Relaxed structures: In0.625Ga0.375As/In0.625Ga0.375As0.0625P0.9375 on In0.625Al0.375As(001)

Each layer is strained to the substrate's lattice, and an alloy is one quasirandom cell.

Bulk In0.625Ga0.375As0.0625P0.9375, strained in its (001) plane (1 As, 6 Ga, 10 In and 15 P atoms), relaxed in r2SCAN+rVV10:
32
Lattice="8.3835 0 0 0 8.3835 0 0 0 11.0374" pbc="T T T"
Ga 4.223 4.227 0.639
In 8.35 4.23 0.636
In 0.01 8.351 0.604
Ga 4.19 8.353 0.609
P 2.201 0.003 1.93
P 2.198 4.189 1.925
P 6.185 4.299 2.036
As 6.193 8.279 2.045
In 2.136 2.099 3.395
In 6.254 2.141 3.438
Ga 6.245 6.241 3.425
In 2.131 6.283 3.385
P 8.275 6.276 4.717
P 0.012 2.101 4.838
P 4.295 6.277 4.781
P 4.183 2.1 4.903
In 4.222 4.229 6.285
In 8.348 4.229 6.267
In 4.228 8.342 6.272
In 8.341 8.342 6.254
P 2.101 4.307 7.676
P 2.101 8.269 7.673
P 6.276 0.001 7.787
P 6.276 4.192 7.789
In 2.131 2.101 9.007
Ga 6.257 2.096 9.04
Ga 2.125 6.283 8.997
Ga 6.261 6.289 9.023
P 0.009 6.282 10.177
P 8.281 2.105 10.281
P 4.187 6.284 10.331
P 4.296 2.103 10.433

A superlattice of the two layers (26 As, 16 Ga, 32 In and 22 P atoms), relaxed in r2SCAN:
96
Lattice="8.3835 0 0 0 8.3835 0 0 0 34.3211" pbc="T T T"
In 0.009 4.208 0.676
Ga 4.199 4.21 0.699
In 4.206 8.363 0.733
In 8.373 8.358 0.653
As 2.205 4.217 2.132
As 6.192 4.192 2.115
As 2.076 8.364 2.237
As 6.313 8.381 2.245
In 2.133 2.133 3.727
In 6.257 2.138 3.718
In 6.256 6.244 3.722
In 2.133 6.255 3.771
As 8.372 2.204 5.234
As 8.362 6.18 5.249
As 4.21 2.093 5.339
As 4.22 6.292 5.355
Ga 4.226 0.004 6.695
In 8.337 0.004 6.675
Ga 4.221 4.189 6.674
Ga 8.346 4.188 6.662
As 2.088 4.191 7.924
As 2.193 0 8.037
As 6.285 4.19 8.086
As 6.179 0.002 8.201
In 2.121 2.136 9.515
Ga 6.251 2.134 9.507
In 2.121 6.247 9.516
Ga 6.251 6.25 9.51
As 8.277 2.095 10.896
As 8.278 6.289 10.902
As 4.291 2.209 10.987
As 4.289 6.175 10.994
In 4.23 0.004 12.415
Ga 4.243 4.188 12.439
In 8.338 0.004 12.464
In 8.339 4.188 12.458
As 2.215 4.179 13.831
As 2.118 0.015 13.94
As 6.172 4.19 13.942
As 6.258 0.004 14.029
In 2.171 6.253 15.432
In 2.176 2.133 15.483
In 6.218 2.12 15.534
In 6.216 6.265 15.524
As 0.013 2.131 16.946
As 0.028 6.256 16.905
As 4.162 6.277 17.141
As 4.189 2.112 17.186
In 0.037 8.367 18.417
Ga 4.193 4.217 18.537
In 8.375 4.211 18.5
Ga 4.152 8.367 18.49
P 2.181 0.002 19.814
P 2.188 4.191 19.829
P 6.193 4.284 19.878
As 6.207 8.293 19.86
Ga 6.252 6.245 21.247
In 2.129 2.095 21.273
In 6.259 2.132 21.286
In 2.122 6.289 21.263
P 4.307 6.28 22.616
P 8.262 6.278 22.563
P 0.004 2.1 22.694
P 4.191 2.098 22.75
In 4.23 4.233 24.12
In 8.342 4.231 24.106
In 4.237 8.339 24.109
In 8.334 8.34 24.092
P 2.1 4.307 25.501
P 2.101 8.268 25.492
P 6.279 0 25.618
P 6.28 4.191 25.624
In 2.128 2.097 26.824
Ga 2.124 6.287 26.813
Ga 6.268 6.292 26.844
Ga 6.263 2.092 26.866
P 0.011 6.294 27.997
P 8.283 2.093 28.107
P 4.19 6.287 28.127
P 4.298 2.099 28.235
Ga 4.193 8.347 29.438
Ga 4.228 4.231 29.456
In 8.349 4.233 29.468
In 0.005 8.347 29.486
P 2.208 4.192 30.72
P 6.179 4.307 30.849
P 2.226 8.382 30.77
As 6.166 8.269 30.905
In 2.173 2.118 32.192
In 6.23 2.159 32.245
In 2.163 6.263 32.193
Ga 6.222 6.216 32.273
P 8.301 6.271 33.487
P 0.025 2.101 33.565
P 4.184 2.197 33.749
P 4.274 6.184 33.668
